Relaxed structures: LaLu2TaO7

In LaLu2TaO7, every La atom was replaced by Al, Sc or Y. Each began in the structure of LaLu2TaO7, and the atoms and the lattice relaxed within its symmetry.

AlLu2TaO7 (Cmcm), unstable to distortion according to a learned potential, relaxed in PBEsol (VASP):
{"group": "Cmcm", "cell": {"a": 7.444, "b": 10.223, "c": 6.955}, "sites": [["Al", "4a", 0, 0, 0], ["Lu", "8g", 0.231, 0.2704, 0.75], ["O", "4c", 0, 0.1133, 0.25], ["O", "4c", 0, 0.1272, 0.75], ["O", "4c", 0, 0.4154, 0.75], ["O", "16h", 0.1959, 0.3745, 0.0396], ["Ta", "4b", 0, 0.5, 0]]}

ScLu2TaO7 (Cmcm), unstable to distortion according to a learned potential, relaxed in PBEsol (VASP):
{"group": "Cmcm", "cell": {"a": 7.256, "b": 10.246, "c": 7.238}, "sites": [["Lu", "8g", 0.2319, 0.2683, 0.75], ["O", "4c", 0, 0.1228, 0.25], ["O", "4c", 0, 0.1334, 0.75], ["O", "4c", 0, 0.4244, 0.75], ["O", "16h", 0.2014, 0.3745, 0.0353], ["Sc", "4a", 0, 0, 0], ["Ta", "4b", 0, 0.5, 0]]}

YLu2TaO7 (Cmcm), held on the lattice of LaLu2TaO7, relaxed in r2SCAN (VASP):
{"group": "Cmcm", "cell": {"a": 7.479, "b": 10.466, "c": 7.533}, "sites": [["Lu", "8g", 0.2327, 0.2654, 0.25], ["O", "4c", 0, 0.1316, 0.75], ["O", "4c", 0, 0.141, 0.25], ["O", "4c", 0, 0.433, 0.25], ["O", "16h", 0.1957, 0.374, 0.5335], ["Ta", "4b", 0, 0.5, 0], ["Y", "4a", 0, 0, 0]]}

YLu2TaO7 (Cmcm), held on the lattice of LaLu2TaO7, relaxed in PBEsol (VASP):
{"group": "Cmcm", "cell": {"a": 7.424, "b": 10.407, "c": 7.51}, "sites": [["Lu", "8g", 0.2323, 0.2659, 0.75], ["O", "4c", 0, 0.1313, 0.25], ["O", "4c", 0, 0.1405, 0.75], ["O", "4c", 0, 0.4316, 0.75], ["O", "16h", 0.1972, 0.3738, 0.034], ["Ta", "4b", 0, 0.5, 0], ["Y", "4a", 0, 0, 0]]}
